Relaxed point defects in MgAg (Pm-3m)

Each is one defect in a periodic cell, named by the atoms that it adds and removes. Nearby atoms may have rearranged, and its site needn't be the most stable one. Unless it was free, the lattice is the bulk crystal's, which may come from another functional.

One Ag vacancy (Ag26Mg27), relaxed in r2SCAN:
53
Lattice="9.9116 0 0 0 9.9116 0 0 0 9.9116" pbc="T T T"
Mg 0.045 0.045 0.045
Mg 3.259 0.045 0.045
Mg 0.045 3.259 0.045
Mg 3.259 3.259 0.045
Mg 6.608 6.608 0.007
Ag 5.025 1.652 1.652
Ag 8.191 1.652 1.652
Ag 4.936 4.936 1.652
Ag 8.28 4.936 1.652
Ag 1.652 5.025 1.652
Ag 1.652 8.191 1.652
Ag 4.936 8.28 1.652
Ag 8.28 8.28 1.652
Mg 0.045 0.045 3.259
Mg 3.259 0.045 3.259
Mg 0.045 3.259 3.259
Mg 3.259 3.259 3.259
Mg 6.608 3.318 3.318
Mg 3.318 6.608 3.318
Mg 6.608 6.608 3.297
Mg 9.898 6.608 3.318
Mg 6.608 9.898 3.318
Ag 4.936 1.652 4.936
Ag 8.28 1.652 4.936
Ag 1.652 4.936 4.936
Ag 4.948 4.948 4.948
Ag 8.267 4.948 4.948
Ag 1.652 8.28 4.936
Ag 4.948 8.267 4.948
Ag 8.267 8.267 4.948
Ag 1.652 1.652 5.025
Mg 6.608 0.007 6.608
Mg 3.318 3.318 6.608
Mg 6.608 3.297 6.608
Mg 9.898 3.318 6.608
Mg 0.007 6.608 6.608
Mg 3.297 6.608 6.608
Mg 6.608 6.608 6.608
Mg 3.318 9.898 6.608
Mg 9.898 9.898 6.608
Ag 1.652 1.652 8.191
Ag 4.936 1.652 8.28
Ag 8.28 1.652 8.28
Ag 1.652 4.936 8.28
Ag 4.948 4.948 8.267
Ag 8.267 4.948 8.267
Ag 1.652 8.28 8.28
Ag 4.948 8.267 8.267
Ag 8.267 8.267 8.267
Mg 6.608 3.318 9.898
Mg 3.318 6.608 9.898
Mg 9.898 6.608 9.898
Mg 6.608 9.898 9.898
